Relaxed point defects in Te2Ta2O11 (C2/c)

Each is one defect in a periodic cell, named by the atoms that it adds and removes. Nearby atoms may have rearranged, and its site needn't be the most stable one. Unless it was free, the lattice is the bulk crystal's, which may come from another functional.

One O vacancy (O87Ta16Te16), relaxed in r2SCAN:
119
Lattice="2.5678 0 -10.3641 -6.4195 -9.8116 25.9103 -10.0176 2.4529 -15.5712" pbc="T T T"
Te -6.72 1.234 -21.481
O -7.583 2.133 -20.009
O -7.105 0.315 -17.771
Te -7.993 1.232 -16.326
O -7.75 -0.31 -15.175
Ta -4.644 1.25 -15.012
O -8.861 2.101 -14.858
O -2.727 0.397 -14.595
Te -8.635 -1.215 -13.722
O -5.346 0.354 -13.56
O -8.404 0.319 -12.576
Ta -5.281 -1.229 -12.417
O -9.517 -2.117 -12.26
O -3.361 -0.371 -12
O -5.979 -0.329 -10.969
O -1.137 0.635 -10.161
O -9.04 -0.309 -9.985
Ta -5.922 1.256 -9.831
O -10.151 -2.774 -9.658
O -3.999 0.4 -9.413
O -5.37 -2.055 -8.748
Te -9.925 -1.232 -8.536
O 0.763 -0.35 -8.488
O -6.621 0.35 -8.383
Ta -3.454 -1.2 -8.331
O -8.205 -1.859 -7.993
O -1.82 -0.584 -7.57
Ta -6.569 -1.231 -7.239
O -10.797 -2.105 -7.061
Te -0.106 -1.222 -7.015
O -4.651 -0.375 -6.821
O -6.014 -2.83 -6.159
Te -10.565 -3.647 -5.935
O -7.269 -0.333 -5.79
O -0.997 -2.138 -5.573
O -8.848 -3.018 -5.388
O -2.464 0.604 -4.984
Ta -7.21 -3.651 -4.645
O -4.041 -2.108 -4.598
O -11.446 -2.763 -4.475
O -6.655 -2.053 -3.565
O -0.515 -0.318 -3.331
O -7.91 -4.555 -3.2
Ta -4.737 -1.2 -3.155
O -1.629 -2.763 -2.994
O -9.49 -1.852 -2.805
O -3.099 -0.586 -2.398
O -10.973 -4.578 -2.231
O -4.681 -2.782 -2.006
Te -1.378 -1.22 -1.862
O 0.325 -1.92 -1.32
O -7.294 -2.827 -0.975
Te -11.839 -3.65 -0.778
O -8.557 -5.231 -0.61
Ta -5.38 -3.682 -0.56
O -2.261 -2.132 -0.401
O -10.126 -3.017 -0.228
O -3.741 -4.307 0.194
O -11.611 -5.192 0.342
Ta -8.495 -3.65 0.537
O -5.318 -2.101 0.586
Te -2.029 -3.668 0.744
O -6.582 -4.505 0.95
O -0.324 -2.981 1.297
Te -12.551 -6.121 1.809
O -9.2 -4.557 1.978
O -2.915 -2.761 2.195
O -10.827 -6.719 2.36
O -4.393 -5.477 2.776
O -12.262 -4.555 2.981
Ta -9.17 -6.144 3.117
O -5.965 -2.786 3.174
O -13.376 -7.029 3.335
O -7.235 -5.283 3.539
O -0.975 -1.92 3.91
O -2.444 -4.56 4.445
O -9.846 -5.23 4.567
Ta -6.671 -3.691 4.615
O -11.414 -7.946 4.965
O -5.034 -4.315 5.375
O -12.901 -5.2 5.559
O -6.605 -7.005 5.769
Te -3.316 -3.686 5.92
O -7.866 -4.509 6.133
O -1.611 -2.995 6.476
O -9.221 -6.959 6.8
Te -13.774 -6.131 7.008
O -3.087 -5.228 7.042
Ta -7.311 -6.103 7.213
O -12.055 -6.755 7.552
O -5.677 -5.473 7.976
Ta -10.421 -6.136 8.311
O -7.245 -7.684 8.36
O -14.641 -7.028 8.473
Te -3.963 -6.102 8.527
O -8.505 -5.28 8.726
O -2.235 -6.803 9.015
O -9.867 -7.735 9.389
O -3.717 -4.569 9.645
Ta -7.951 -8.588 9.803
O -4.831 -7.033 9.977
O -12.696 -7.945 10.137
O -7.901 -7.008 10.952
Te -4.596 -8.584 11.106
O -2.893 -7.889 11.66
O -10.522 -6.96 11.98
O -4.358 -5.216 12.225
Ta -8.604 -6.103 12.397
O -5.473 -7.653 12.554
O -8.533 -7.683 13.543
Te -5.239 -6.101 13.682
O -3.553 -6.803 14.305
O -11.15 -7.729 14.569
O -4.995 -9.478 14.782
Ta -9.214 -8.591 14.995
O -6.108 -7.011 15.138
Te -5.838 -8.581 16.298
O -6.757 -7.648 17.769
O -6.297 -9.482 20.005
